Relaxed structures: amorphous SiO2/HfO2 with an oxide layer of 75% Gd and 25% Nd

Each slab has the added oxide between SiO2 below and HfO2 above. Learned potentials melted, quenched and relaxed it. DFT then relaxed only its middle, for up to 12 steps.

A slab (Gd6Hf24Nd2O108Si24), relaxed in r2SCAN:
164
Lattice="10.5 0 0 0 10.5 0 0 0 29" pbc="T T F"
O 2.996 5.014 5.003
O 5.246 6.572 5.343
O 5.366 3.873 5.404
Si 4.455 5.193 5.706
O 7.318 8.254 5.938
O 0.257 4.085 5.967
O 7.016 1.911 6.142
Si 1.819 4.564 6.07
O 10.146 8.079 6.292
Si 5.887 7.631 6.428
O 3.101 0.407 6.524
O 2.465 3.141 6.591
Si 5.922 2.995 6.664
O 1.563 6.036 6.734
O 4.772 8.794 6.681
Si 8.675 8.676 6.776
O 8.685 10.321 6.825
O 2.119 8.527 7.11
Si 8.118 1.306 7.176
Si 0.922 7.451 7.173
Si 3.167 1.871 7.272
O 9.255 2.443 7.287
Si 3.418 9.474 7.257
O 4.739 2.2 7.42
Si 10.026 3.853 7.42
O 4.248 5.209 7.364
O 6.521 4.073 7.755
O 9.201 5.213 7.821
O 6.17 6.789 7.801
O 8.483 7.932 8.201
Si 5.619 5.339 8.274
O 7.323 1.287 8.591
O 0.644 3.569 8.574
O 2.486 1.594 8.727
Si 9.276 6.598 8.72
O 0.328 7.123 8.666
O 3.622 9.763 8.86
Si 3.417 0.624 9.676
O 5.153 5.229 9.77
O 4.941 1.067 10.008
Si 6.562 1.15 10.02
O 8.58 6.194 10.096
Si 1.153 3.65 10.194
O 2.709 4.113 10.287
O 9.892 0.486 10.7
O 7.272 10.344 10.67
O 2.492 0.312 10.923
Si 3.979 4.991 10.894
O 0.906 2.274 11.054
O 6.797 2.372 11.101
O 0.231 4.666 11.16
O 9.129 8.51 11.199
Si 0.961 0.598 11.406
Si 8.268 7.131 11.377
Si 8.713 10.052 11.383
O 3.504 6.364 11.484
O 6.767 7.401 11.649
O 4.868 4.141 11.967
Gd 4.776 7.92 12.308
Si 5.805 2.906 12.384
O 9.185 6.46 12.544
O 0.813 9.928 12.484
Nd 9.126 2.315 12.598
Si 10.303 5.278 12.639
O 4.621 1.855 12.829
O 8.694 10.481 12.939
O 3.782 9.673 13.327
O 0.992 6.07 13.368
O 6.948 3.189 13.478
O 9.601 4.202 13.567
Si 4.659 0.486 13.742
O 6.168 0.023 13.758
O 0.88 1.786 13.766
Gd 10.299 8.541 13.758
O 5.133 7.178 14.218
O 8.262 8.166 14.798
O 2.932 5.101 14.926
Si 1.638 6.029 14.914
O 9.077 1.784 14.986
Si 0.133 1.193 15.069
O 3.932 0.839 15.164
O 1.685 7.659 15.2
O 10.413 10.101 15.317
Gd 7.678 10.42 15.275
Nd 2.888 2.869 15.371
Hf 6.637 7.276 15.434
Gd 3.527 9.067 15.64
Gd 7.762 3.551 15.675
O 0.515 5.34 15.877
O 6.53 1.841 16.049
O 6.428 5.346 16.057
O 5.776 8.938 16.09
O 0.959 1.898 16.304
O 2.338 9.899 17.318
O 4.094 3.059 17.49
O 9.37 3.588 17.708
O 9.528 7.026 17.706
O 6.949 7.193 17.704
O 7.237 10.408 17.684
Hf 0.178 5.363 17.85
O 4.438 7.219 17.794
Gd 0.525 8.779 17.828
O 4.67 0.051 17.913
Hf 5.83 1.727 17.905
O 6.673 3.661 17.946
O 9.939 0.264 17.993
Hf 5.782 5.506 18.024
Hf 0.341 2.066 18.218
O 1.661 6.643 18.227
Hf 5.858 8.902 18.192
O 1.484 3.864 18.39
Hf 3.131 10.443 19.222
Hf 8.442 0.058 19.339
O 1.962 1.584 19.297
Hf 3.207 3.331 19.28
Hf 8.361 7.15 19.35
O 7.216 1.756 19.44
Hf 8.158 3.616 19.392
Hf 3.143 7.201 19.352
O 4.206 5.219 19.585
O 7.093 5.468 19.559
O 1.974 8.84 19.61
O 7.21 8.848 19.677
O 4.481 1.809 19.808
O 9.665 5.303 19.766
O 4.502 8.81 19.814
O 9.697 8.78 19.782
O 9.651 1.976 19.865
O 8.516 0.069 21.444
O 8.517 3.547 21.445
O 3.279 7.058 21.449
O 8.53 7.058 21.44
O 3.265 0.069 21.454
O 3.267 3.548 21.453
O 0.546 0.06 21.65
O 5.794 0.06 21.649
O 5.795 3.553 21.649
O 0.557 7.056 21.64
O 5.805 7.057 21.637
O 0.547 3.553 21.651
Hf 4.678 1.807 21.94
Hf 9.93 1.806 21.933
Hf 4.69 5.306 21.931
Hf 9.943 5.304 21.927
Hf 4.69 8.807 21.933
Hf 9.943 8.807 21.925
Hf 2.02 0.057 23.041
Hf 7.273 0.058 23.032
Hf 2.022 3.553 23.04
Hf 7.273 3.553 23.033
Hf 2.028 7.055 23.034
Hf 7.28 7.056 23.025
O 3.316 1.808 23.422
O 8.567 1.808 23.413
O 3.324 5.305 23.404
O 8.575 5.305 23.395
O 3.324 8.809 23.405
O 8.575 8.809 23.394
O 0.873 1.806 23.463
O 6.125 1.808 23.462
O 0.883 5.309 23.458
O 6.135 5.311 23.453
O 0.882 8.803 23.456
O 6.136 8.804 23.455

A slab (Gd6Hf24Nd2O108Si24), relaxed in r2SCAN:
164
Lattice="10.5 0 0 0 10.5 0 0 0 29" pbc="T T F"
O 10.183 8.895 5.047
O 0.717 1.18 5.27
O 9.416 6.224 5.318
O 10.373 3.712 5.396
O 7.665 4.291 5.668
Si 0.645 10.102 5.742
O 4.187 0.811 5.765
O 5.076 3.48 5.81
Si 9.2 7.764 5.813
O 2.51 2.918 5.947
O 7.568 8.087 5.867
O 2.205 9.547 5.898
Si 9.216 4.729 5.972
Si 0.905 2.618 6.073
O 4.89 8.663 6.22
Si 3.995 2.358 6.339
Si 6.223 4.49 6.415
O 5.842 6.102 6.377
Si 3.746 9.859 6.438
Si 6.169 7.696 6.676
O 10.27 10.38 7.075
O 9.73 7.758 7.348
O 9.373 4.705 7.602
O 0.59 2.769 7.693
O 6.368 3.982 7.943
O 4.166 2.169 7.959
Si 9.988 9.17 8.089
O 3.679 10.112 8.059
O 6.127 0.39 8.24
O 6.428 7.874 8.299
Si 10.389 3.931 8.614
Si 4.596 0.791 8.721
O 0.977 9.071 8.709
O 8.571 9.499 8.766
O 0.925 5.021 9.204
Si 7.395 0.026 9.329
Si 6.043 4.24 9.502
O 5.475 5.725 9.469
Si 5.853 7.24 9.671
O 7.95 1.47 9.781
O 9.799 3.209 9.916
O 4.489 7.952 10.135
Si 1.254 9.762 10.176
O 4.413 0.809 10.293
O 4.861 3.491 10.327
O 7.375 3.983 10.371
O 1.742 0.794 10.552
Si 8.42 2.767 10.646
Si 0.831 5.755 10.638
O 10.156 6.925 10.575
O 6.904 9.87 10.753
O 2.29 6.479 10.862
O 6.897 7.316 10.895
O 2.438 9.043 10.949
O 10.318 9.584 10.896
Si 3.3 7.714 11.188
Si 3.201 0.973 11.326
Si 10.006 8.156 11.628
O 2.999 2.536 11.788
Si 7.049 8.638 11.829
Si 4.358 3.489 11.87
O 0.642 4.832 11.939
O 8.715 2.527 12.207
O 8.589 8.458 12.386
O 3.725 0.238 12.653
O 3.901 4.822 12.664
O 3.683 7.539 12.73
O 0.527 7.957 12.829
O 5.49 2.96 12.909
Nd 0.646 2.519 13.006
O 6.073 8.783 13.074
Gd 1.912 6.1 13.459
O 10.047 0.691 13.786
Nd 7.578 1.483 14.091
Si 3.818 0.489 14.274
Hf 5.116 4.49 14.365
O 6.186 6.196 14.431
Hf 4.901 7.785 14.43
O 1.561 4.061 14.478
Gd 10.103 9.185 14.535
O 2.562 1.472 14.591
O 3.624 9.459 14.884
O 7.989 9.785 14.938
O 5.199 0.956 15.047
O 3.546 6.36 15.129
O 6.773 3.614 15.158
O 0.854 7.181 15.171
O 4.17 3.56 15.808
Hf 2.194 2.972 16.032
Gd 7.843 5.507 16.013
O 0.288 2.266 16.106
O 8.111 1.721 16.404
O 5.635 8.289 16.405
Hf 1.951 6.612 16.655
O 8.482 7.547 16.663
Hf 7.499 9.352 16.745
Si 9.44 2.46 16.986
Gd 5.727 2.555 17.008
Gd 4.009 9.882 17.078
O 9.139 4.068 17.174
O 2.084 4.614 17.318
O 3.169 1.461 17.442
O 6.285 5.427 17.435
O 2.251 8.534 17.475
O 9.296 9.726 17.745
O 6.192 0.198 17.751
O 0.215 6.421 17.775
O 3.572 6.596 18.048
Hf 5.591 6.964 18.412
O 9.885 2.04 18.512
Hf 9.424 7.628 18.584
O 4.449 3.358 18.808
O 7.152 8.322 18.769
Gd 10.382 4.532 19.122
O 4.498 8.791 19.145
Hf 3.269 4.905 19.197
Hf 10.111 0.195 19.331
O 0.509 8.764 19.43
Hf 3.107 1.907 19.451
Hf 2.451 8.06 19.467
O 1.879 3.497 19.627
Hf 6.33 9.99 19.649
O 8.824 6.124 19.717
O 1.512 0.715 19.92
O 1.709 6.221 19.918
O 8.224 0.275 19.996
O 4.814 0.808 19.978
O 4.891 5.972 19.985
O 3.138 2.293 21.586
O 6.637 2.291 21.586
O 10.144 2.296 21.587
O 3.137 7.543 21.584
O 6.641 7.54 21.582
O 10.148 7.545 21.585
O 3.135 5.016 21.782
O 6.637 5.013 21.779
O 10.138 5.016 21.779
O 3.139 10.266 21.785
O 6.638 10.263 21.78
O 10.14 10.266 21.784
Hf 1.389 0.881 22.072
Hf 4.888 0.879 22.071
Hf 8.388 0.878 22.071
Hf 1.387 6.133 22.068
Hf 4.886 6.128 22.064
Hf 8.387 6.128 22.067
Hf 3.134 3.543 23.171
Hf 6.635 3.542 23.171
Hf 10.138 3.545 23.171
Hf 3.139 8.792 23.171
Hf 6.638 8.789 23.169
Hf 10.141 8.794 23.173
O 4.886 2.246 23.544
O 8.384 2.247 23.542
O 1.388 2.251 23.544
O 1.388 7.499 23.545
O 4.889 7.494 23.538
O 8.389 7.496 23.538
O 1.384 4.693 23.598
O 4.886 4.688 23.592
O 8.386 4.689 23.593
O 1.39 9.941 23.601
O 4.89 9.936 23.596
O 8.386 9.938 23.597

A slab (Gd6Hf24Nd2O108Si24), relaxed in r2SCAN:
164
Lattice="10.5 0 0 0 10.5 0 0 0 29" pbc="T T F"
O 1.71 0.561 5.023
O 2.025 3.406 5.15
O 2.77 6.049 5.413
O 9.518 6.581 5.403
O 8.828 3.955 5.462
O 4.935 7.755 5.526
O 2.35 8.626 5.531
O 10.242 9.147 5.497
Si 1.447 2 5.744
O 10.325 1.927 5.867
Si 1.227 9.735 5.866
O 7.623 1.511 5.971
Si 3.375 7.465 5.981
Si 2.111 4.739 6.127
O 7.717 8.217 6.077
Si 8.882 2.516 6.239
Si 9.522 5.212 6.245
Si 9.323 7.994 6.185
Si 6.15 8.318 6.497
O 0.576 4.932 6.625
O 5.924 9.937 6.59
Si 6.875 0.625 7.138
O 2.175 1.933 7.201
O 3.033 4.495 7.422
O 1.116 10.161 7.456
O 8.635 5.38 7.613
O 3.365 7.484 7.606
O 9.944 7.774 7.691
O 8.842 2.826 7.836
O 5.944 7.46 7.877
O 8.086 10.448 7.983
O 5.98 1.523 8.13
Si 1.67 0.915 8.353
Si 8.258 4.146 8.588
Si 4.543 7.228 8.696
O 6.67 3.954 8.811
Si 3.392 4.412 8.95
O 2.993 0.345 9.129
O 4.225 3.09 9.183
Si 5.791 2.659 9.312
Si 9.956 7.951 9.307
O 0.849 1.743 9.437
O 4.216 5.751 9.357
Si 8.649 0.024 9.569
O 9.994 9.597 9.575
O 2.022 4.085 9.863
O 0.635 7.073 9.899
O 4.429 8.229 9.938
O 8.986 4.165 10.069
O 8.544 7.493 10.07
O 8.847 1.52 10.179
Si 1.543 2.661 10.588
Si 3.157 0.275 10.721
O 7.715 9.841 10.71
O 5.99 2.446 10.865
Si 9.087 2.84 11.075
O 2.723 1.779 11.288
O 2.122 9.652 11.286
O 4.655 10.385 11.261
Gd 0.79 5.522 11.384
Si 7.936 8.338 11.352
Si 4.967 8.745 11.364
O 0.241 3.014 11.492
O 6.357 8.032 11.691
O 8.384 3.009 12.484
Gd 4.688 3.469 12.489
O 2.604 4.481 12.453
O 1.677 7.208 12.543
O 3.977 8.443 12.635
Si 2.327 8.655 12.562
O 8.826 8.05 12.664
O 10.449 5.04 13.55
O 5.459 5.234 13.639
O 4.407 2.021 13.944
O 1.967 9.574 13.865
Gd 2.101 5.652 14.24
Gd 9.45 3.137 14.329
Gd 4.293 10.494 14.306
Nd 9.093 6.655 14.545
O 6.32 9.815 14.534
O 10.066 1.062 14.584
Hf 0.071 9.701 14.829
Si 5.312 6.114 14.962
O 3.891 6.963 15.015
O 0.576 7.636 15.028
O 6.63 7.19 15.155
Si 6.939 8.795 15.575
O 8.634 8.944 15.61
O 8.619 4.628 15.912
O 5.227 5.107 16.25
O 1.665 5.525 16.403
Gd 2.457 7.956 16.432
O 4.011 9.711 16.358
O 1.037 9.873 16.469
O 6.537 9.022 17.145
Hf 8.638 4.934 17.861
O 10.008 6.428 18.007
Nd 8.554 10.196 18
O 6.495 0.942 18.062
O 3.257 1.137 18.14
O 10.317 1.271 18.062
O 10.362 3.892 18.085
O 3.418 6.525 18.063
Hf 4.863 10.172 18.09
O 3.157 3.92 18.165
Hf 4.848 5.044 18.152
O 6.799 5.905 18.207
Hf 1.459 0.096 18.323
Hf 1.476 5.046 18.285
O 2.82 9.065 18.6
O 0.162 9.175 18.954
O 8.188 3.373 19.136
O 5.217 3.44 19.403
O 5.198 8.628 19.445
O 8.237 8.547 19.483
Hf 3.265 2.456 19.643
Hf 10.176 2.483 19.609
Hf 6.689 2.082 19.685
Hf 6.762 7.271 19.678
Hf 10.024 7.492 19.682
Hf 3.428 7.58 19.736
O 1.466 3.517 19.911
O 1.484 6.492 19.96
O 1.478 0.999 20.148
O 8.478 1.005 20.123
O 4.936 6.146 20.127
O 4.913 0.94 20.157
O 8.48 6.108 20.191
O 3.208 2.106 21.777
O 6.708 2.113 21.782
O 10.202 2.11 21.771
O 3.216 7.354 21.772
O 6.723 7.361 21.776
O 10.207 7.356 21.767
O 3.213 4.827 21.973
O 6.712 4.833 21.979
O 10.212 4.827 21.968
O 3.215 10.079 21.964
O 6.713 10.083 21.971
O 10.209 10.082 21.961
Hf 1.461 0.694 22.25
Hf 4.963 0.697 22.262
Hf 8.461 0.701 22.256
Hf 1.462 5.94 22.254
Hf 4.963 5.945 22.261
Hf 8.465 5.949 22.258
Hf 3.209 3.356 23.364
Hf 6.71 3.363 23.369
Hf 10.208 3.357 23.36
Hf 3.214 8.608 23.355
Hf 6.718 8.611 23.361
Hf 10.213 8.61 23.351
O 1.453 2.06 23.725
O 4.956 2.063 23.738
O 8.461 2.068 23.734
O 1.462 7.313 23.72
O 4.968 7.314 23.731
O 8.473 7.317 23.733
O 1.46 4.504 23.788
O 4.957 4.506 23.793
O 8.462 4.511 23.789
O 1.464 9.754 23.775
O 4.963 9.754 23.785
O 8.466 9.761 23.782

A slab (Gd6Hf24Nd2O108Si24), relaxed in r2SCAN:
164
Lattice="10.5 0 0 0 10.5 0 0 0 30" pbc="T T F"
O 8.546 9.016 5.491
O 9.991 1.163 5.688
O 8.214 6.169 5.721
O 1.482 3.083 6.116
O 9.409 3.753 6.133
Si 9.007 10.452 6.242
O 6.736 4.058 6.317
Si 7.879 7.685 6.254
O 2.165 5.665 6.4
O 6.249 7.796 6.41
O 7.59 0.715 6.459
Si 10.462 2.546 6.477
Si 8.198 4.75 6.563
O 4.088 3.887 6.737
O 3.49 7.952 6.703
Si 2.477 4.132 6.884
O 5.176 10.099 6.926
Si 4.969 8.501 7.148
Si 2.273 7.023 7.298
O 0.841 7.789 7.347
Si 5.566 3.624 7.365
Si 6.334 0.602 7.478
O 9.816 9.944 7.567
O 5.664 2.043 7.678
O 8.616 7.689 7.692
O 10.492 2.224 8.06
Si 10.016 8.405 8.068
O 8.33 4.993 8.18
O 2.137 4.033 8.469
O 4.992 8.235 8.736
O 6.987 0.029 8.843
O 5.89 4.426 8.764
O 2.608 6.528 8.823
Si 1.14 2.867 9.118
Si 7.31 4.896 9.444
O 2.18 1.73 9.612
O 10.258 8.405 9.655
O 3.779 10.115 9.848
O 7.082 6.321 10.213
Si 4.29 8.612 10.154
Si 7.705 0.029 10.287
O 9.302 0.27 10.422
O 0.421 3.575 10.366
O 7.67 3.633 10.401
Si 2.602 6.338 10.411
Si 2.617 0.501 10.557
O 3 7.849 10.835
O 7.628 8.996 10.808
Si 10.305 9.528 10.848
O 1.298 10.146 10.846
O 3.65 5.227 10.946
O 6.965 1.176 11.181
O 1.211 6.024 11.179
Si 6.886 7.604 11.211
O 5.364 8.165 11.267
O 5.257 3.194 11.425
Si 6.835 2.771 11.474
Si 0.25 4.711 11.515
O 9.284 5.243 11.698
O 3.319 0.899 11.956
Si 4.399 4.398 12.114
O 10.054 8.874 12.284
O 7.334 7.256 12.715
O 0.796 4.103 12.94
O 7.223 3.099 13.027
O 5.347 5.336 13.029
O 3.394 3.628 13.138
Si 2.833 0.616 13.485
Gd 8.148 5.355 13.551
Gd 1.036 7.839 13.594
O 1.636 1.705 13.687
Si 1.916 3.291 13.775
O 2.443 9.617 13.851
Nd 7.949 9.077 14.175
Hf 5.906 2.045 14.304
O 6.983 0.534 14.361
O 9.791 6.55 14.396
O 4.1 1.027 14.478
O 2.875 6.477 14.621
Hf 5.114 6.464 14.725
O 5.311 8.366 14.829
O 10.307 9.085 15.025
O 1.945 3.713 15.33
O 6.972 6.007 15.428
O 6.118 2.811 15.995
Gd 4.116 9.746 16.015
Hf 2.56 5.338 16.212
Si 0.576 9.764 16.289
O 4.526 5.506 16.411
O 7.809 8.704 16.358
O 0.671 0.834 16.466
Gd 9.494 7.188 16.496
O 2.058 9.043 16.551
O 0.928 6.035 17.084
O 5.698 10.369 17.395
O 10.379 8.966 17.561
Gd 6.396 5.59 17.723
Gd 6.674 1.87 17.917
O 5.547 7.605 18.2
Hf 7.023 9.037 18.161
Nd 1.443 1.93 18.302
O 2.614 4.154 18.313
O 8.154 7.039 18.312
O 3.038 0.117 18.367
O 8.123 0.281 18.398
O 7.632 3.846 18.366
O 2.889 7.267 18.588
Hf 1.657 9.02 18.739
Hf 1.426 5.819 19.079
O 5.012 2.165 19.393
O 10.028 2.331 19.377
O 0.592 0.005 19.568
O 10.151 5.175 19.603
O 5.04 5.424 19.636
O 0.506 7.556 19.669
Hf 4.408 7.476 19.888
Hf 4.119 0.342 20.033
Hf 9.225 0.47 20.015
Hf 3.89 3.813 20.01
Hf 8.743 3.753 19.992
O 5.417 9.314 20.007
Hf 9.095 7.083 20.077
O 8.268 8.97 20.316
O 2.726 2.053 20.49
O 2.873 9.045 20.485
O 7.838 1.974 20.57
O 2.61 5.392 20.606
O 7.851 5.558 20.608
O 3.902 0.26 22.15
O 9.154 0.262 22.159
O 3.901 3.764 22.152
O 9.151 3.765 22.159
O 3.903 7.263 22.151
O 9.153 7.261 22.158
O 1.374 0.267 22.35
O 6.626 0.269 22.35
O 1.373 3.767 22.347
O 1.375 7.266 22.349
O 6.625 3.768 22.35
O 6.627 7.268 22.352
Hf 2.488 2.018 22.635
Hf 7.74 2.018 22.642
Hf 2.489 5.517 22.635
Hf 7.741 5.518 22.644
Hf 2.49 9.017 22.636
Hf 7.742 9.018 22.643
Hf 5.153 0.266 23.735
Hf 10.406 0.267 23.742
Hf 5.154 3.767 23.736
Hf 10.406 3.766 23.741
Hf 5.154 7.267 23.737
Hf 10.406 7.266 23.741
O 3.859 2.015 24.106
O 9.11 2.018 24.115
O 3.861 5.518 24.107
O 9.111 5.519 24.117
O 3.86 9.015 24.108
O 9.112 9.014 24.116
O 1.052 2.018 24.163
O 6.3 2.017 24.163
O 1.054 5.516 24.162
O 6.3 5.517 24.164
O 1.052 9.018 24.162
O 6.3 9.019 24.163

A slab (Gd6Hf24Nd2O108Si24), relaxed in r2SCAN:
164
Lattice="10.5 0 0 0 10.5 0 0 0 29" pbc="T T F"
O 1.194 2.421 5.066
O 9.444 0.815 5.425
O 1.853 4.984 5.448
O 3.773 2.955 5.491
O 1.628 7.661 5.543
O 5.391 8.342 5.699
O 7.312 9.922 5.724
O 5.031 0.62 5.839
Si 2.246 3.444 5.783
O 3.962 6.274 5.769
O 1.341 10.381 5.844
Si 0.433 1.247 5.887
O 9.752 8.802 6.014
Si 2.404 6.354 6.138
O 6.418 5.698 6.27
Si 0.856 8.887 6.282
Si 5.823 9.786 6.313
Si 8.786 10.09 6.277
Si 4.861 2.137 6.398
O 6.269 3.005 6.41
Si 5.295 6.881 6.413
Si 6.443 4.4 7.262
O 0.125 1.775 7.391
O 2.088 3.343 7.382
O 2.34 6.485 7.767
O 4.353 1.982 7.949
O 1.108 8.76 7.879
O 5.719 9.681 7.942
O 8.699 10.322 7.892
O 5.27 7.155 8.015
O 5.158 4.375 8.258
O 7.704 4.504 8.293
Si 0.986 2.712 8.371
Si 1.553 7.498 8.781
Si 5.941 8.342 8.87
O 0.121 3.906 9.018
O 7.562 8.268 9.041
Si 4.931 3.025 9.141
O 0.269 6.579 9.261
Si 8.444 9.604 9.349
O 1.589 1.831 9.6
Si 7.893 3.704 9.655
O 8.754 2.361 9.863
O 6.356 3.18 10.044
Si 10.283 5.199 9.973
O 2.438 8.067 9.96
O 7.621 0.134 10.339
O 3.902 2.728 10.317
O 9.72 9.179 10.28
O 8.695 4.93 10.357
O 5.363 8.282 10.374
O 3.238 0.042 10.66
Si 2.764 1.611 10.696
Si 8.372 1.374 11.112
Si 2.646 9.113 11.175
O 0.391 5.303 11.468
O 9.726 0.773 11.818
Si 10.148 9.677 11.811
Si 5.157 7.707 11.901
O 1.251 9.425 11.917
O 5.46 6.148 12.137
O 2.455 1.985 12.228
O 3.57 8.202 12.182
O 7.627 2.219 12.261
Gd 6.459 4.2 12.798
Si 10.074 5.046 12.869
O 8.467 5.305 12.876
O 6.057 8.557 12.976
O 9.473 9.018 13.097
O 4.882 2.78 13.273
Si 3.283 2.906 13.319
O 10.413 3.516 13.297
O 2.63 4.371 13.377
O 0.137 6.154 13.937
Gd 8.221 7.399 13.979
Gd 2.562 6.547 14.218
Gd 8.731 2.155 14.302
Si 5.451 8.807 14.582
O 2.948 2.303 14.826
O 4.313 7.684 14.764
O 5.09 10.348 14.825
O 0.275 1.364 14.889
Hf 1.048 3.17 14.947
O 6.945 3.412 14.987
O 6.782 8.329 15.36
Gd 5.166 1.859 15.572
O 8.151 5.816 15.615
O 9.786 3.889 15.817
O 1.728 4.952 15.765
O 1.658 7.73 15.83
O 9.485 7.836 15.835
Gd 10.229 9.912 15.829
O 8.242 0.832 15.924
Hf 10.278 5.975 16.069
Hf 7.749 4.242 16.876
O 3.852 2.23 17.49
O 6.423 2.486 17.492
Nd 7.601 7.722 17.451
O 6.334 5.561 17.574
O 1.2 2.325 17.713
Hf 2.292 7.914 17.704
O 9.052 9.69 17.679
O 1.14 9.781 17.655
O 6.416 9.905 17.729
O 0.946 6.292 17.782
Hf 7.852 0.895 17.936
Nd 2.45 4.375 17.909
O 9.056 5.589 17.939
O 8.833 2.853 18.113
O 3.63 9.436 18.091
Hf 2.591 0.787 18.246
O 3.659 6.537 18.19
Hf 5.247 2.583 19.233
Hf 5.294 5.842 19.248
Hf 10.392 2.461 19.259
Hf 10.28 9.566 19.294
Hf 5.258 9.724 19.278
O 4.053 4.204 19.427
Hf 10.273 6.262 19.373
O 9.235 0.796 19.52
O 9.142 7.877 19.458
O 4.005 0.911 19.642
O 6.081 7.794 19.593
O 6.533 0.904 19.747
O 0.811 4.325 19.687
O 1.249 7.907 19.672
O 1.257 0.803 19.789
O 6.518 4.231 19.831
O 0.029 2.574 21.408
O 5.279 2.572 21.409
O 0.028 6.075 21.406
O 5.278 6.075 21.408
O 0.028 9.576 21.406
O 5.278 9.573 21.407
O 2.557 2.567 21.604
O 7.807 2.568 21.605
O 2.557 6.065 21.603
O 7.807 6.066 21.606
O 2.557 9.567 21.603
O 7.806 9.567 21.603
Hf 1.443 0.817 21.892
Hf 6.693 0.816 21.891
Hf 1.444 4.316 21.892
Hf 6.694 4.318 21.893
Hf 1.444 7.817 21.89
Hf 6.694 7.817 21.892
Hf 4.029 2.566 22.994
Hf 9.28 2.567 22.993
Hf 4.029 6.066 22.993
Hf 9.28 6.067 22.992
Hf 4.03 9.565 22.991
Hf 9.28 9.566 22.992
O 0.075 0.821 23.365
O 2.885 0.816 23.418
O 5.325 0.818 23.364
O 8.135 0.817 23.416
O 0.075 4.322 23.362
O 2.884 4.315 23.418
O 5.324 4.321 23.364
O 8.134 4.316 23.42
O 0.075 7.822 23.363
O 2.884 7.815 23.416
O 5.325 7.821 23.365
O 8.135 7.816 23.417

A slab (Gd6Hf24Nd2O108Si24), relaxed in r2SCAN:
164
Lattice="10.5 0 0 0 10.5 0 0 0 29" pbc="T T F"
O 4.05 3.231 5.08
O 6.595 4.036 5.153
O 1.349 4.02 5.332
O 7.47 6.649 5.343
O 6.12 1.372 5.49
O 5.039 7.69 5.498
O 3.249 5.728 5.563
Si 5.555 2.891 5.665
O 6.96 9.418 5.7
Si 2.902 4.169 5.813
O 9.084 4.483 5.751
Si 7.578 5.099 5.917
Si 6.583 7.89 5.979
O 8.576 0.774 6.171
Si 0.034 3.964 6.317
Si 3.808 7.034 6.327
Si 7.029 0.372 6.426
O 2.605 8.134 6.437
O 0.008 2.388 6.705
O 0.534 10.145 6.669
Si 9.966 0.881 6.981
O 5.448 2.96 7.271
Si 1.488 8.949 7.322
O 2.979 3.756 7.404
O 0.316 5.029 7.508
O 6.995 5.216 7.452
O 6.71 7.757 7.604
O 4.504 6.445 7.701
O 0.514 7.755 7.878
O 6.599 0.377 8.05
Si 4.164 3.02 8.228
Si 6.077 6.374 8.171
O 2.411 9.719 8.408
O 9.461 0.794 8.511
Si 0.559 6.25 8.519
O 3.743 1.508 8.636
Si 7.958 0.382 9.116
O 2.064 6.077 9.087
Si 2.893 0.377 9.428
O 4.459 3.887 9.566
O 6.127 6.238 9.738
O 10.1 5.931 9.818
O 8.283 9.415 9.755
O 3.768 7.793 10.025
O 1.64 1.2 10.075
O 8.534 3.825 10.084
O 7.54 1.289 10.425
Si 2.562 6.818 10.436
O 0.742 3.582 10.646
Si 9.878 4.461 10.613
O 5.953 9.105 10.691
O 3.687 10.275 10.717
Si 4.015 4.196 11.075
Si 4.415 8.842 11.07
Si 7.485 8.895 11.078
Si 1.633 2.357 11.184
Gd 7.218 5.22 11.178
O 1.401 7.57 11.214
O 3.191 5.584 11.378
O 3.131 2.911 11.588
O 7.999 7.465 11.553
Si 7.708 1.118 12.031
O 5.239 4.346 12.099
O 9.514 5.013 12.121
Gd 10.132 7.106 12.325
O 7.795 10.003 12.314
O 4.337 8.205 12.534
O 1.212 1.74 12.612
O 9.103 1.748 12.645
O 6.665 1.976 12.937
O 7.006 5.593 13.433
Gd 4.615 6.276 13.47
Si 10.441 1.701 13.585
O 0.966 6.682 13.979
Nd 4.59 2.063 14.065
Gd 7.975 3.395 14.405
O 8.697 7.693 14.435
O 10.265 3.063 14.476
O 0.087 0.445 14.6
Si 7.48 6.628 14.62
O 4.552 0.001 14.76
O 4.032 4.502 14.882
O 6.063 7.426 14.856
O 3.483 7.555 15.226
Hf 1.681 7.027 15.626
Gd 9.028 9.651 15.581
O 6.212 2.647 15.748
O 7.809 5.461 15.739
O 8.554 1.529 15.813
O 2.567 2.505 15.755
Hf 4.916 8.928 15.772
Si 3.079 3.993 16.05
O 1.759 5.026 16.305
O 6.799 9.581 16.303
Nd 0.338 2.183 16.543
O 0.704 8.582 16.47
Hf 7.202 1.872 17.265
O 8.681 3.452 17.641
O 3.622 4.117 17.634
O 5.507 7.601 17.618
O 3.691 9.804 17.558
Gd 7.04 5.441 17.808
O 8.627 10.425 17.831
O 8.214 7.431 17.942
O 2.565 7.12 18.013
Hf 1.8 9.155 18.076
O 0.832 0.453 18.234
Hf 6.962 9.066 18.258
Hf 1.869 5.163 18.395
O 6.096 0.559 18.461
O 6.231 3.297 18.503
O 0.862 3.382 18.614
O 0.082 5.777 18.861
Hf 4.357 7.306 19.278
Hf 4.397 0.097 19.379
Hf 9.746 0.068 19.435
Hf 4.605 3.769 19.43
Hf 9.565 3.776 19.379
O 5.462 5.646 19.416
O 0.3 8.713 19.389
Hf 9.428 7.25 19.481
O 3.646 1.95 19.822
O 5.557 8.906 19.752
O 8.858 1.91 19.872
O 8.335 5.408 19.884
O 3.006 9.03 19.904
O 3.05 5.327 19.959
O 8.326 9.037 19.968
O 4.366 0.199 21.565
O 9.615 0.2 21.558
O 4.364 3.695 21.566
O 9.613 3.696 21.56
O 4.361 7.193 21.559
O 9.611 7.195 21.554
O 1.83 7.196 21.748
O 7.081 7.195 21.748
O 1.836 0.198 21.759
O 7.083 0.194 21.755
O 1.833 3.696 21.759
O 7.082 3.693 21.758
Hf 2.95 1.948 22.049
Hf 8.199 1.945 22.043
Hf 2.947 5.448 22.043
Hf 8.197 5.445 22.037
Hf 2.947 8.945 22.041
Hf 8.197 8.945 22.035
Hf 0.361 0.195 23.146
Hf 5.612 0.192 23.15
Hf 0.358 3.696 23.148
Hf 0.358 7.195 23.14
Hf 5.61 7.193 23.143
Hf 5.611 3.694 23.151
O 4.313 1.948 23.529
O 9.562 1.948 23.52
O 4.311 5.448 23.52
O 9.56 5.451 23.516
O 4.313 8.944 23.515
O 9.562 8.946 23.511
O 1.504 1.946 23.573
O 6.756 1.942 23.569
O 1.503 5.448 23.567
O 6.755 5.446 23.565
O 1.505 8.943 23.565
O 6.757 8.941 23.565
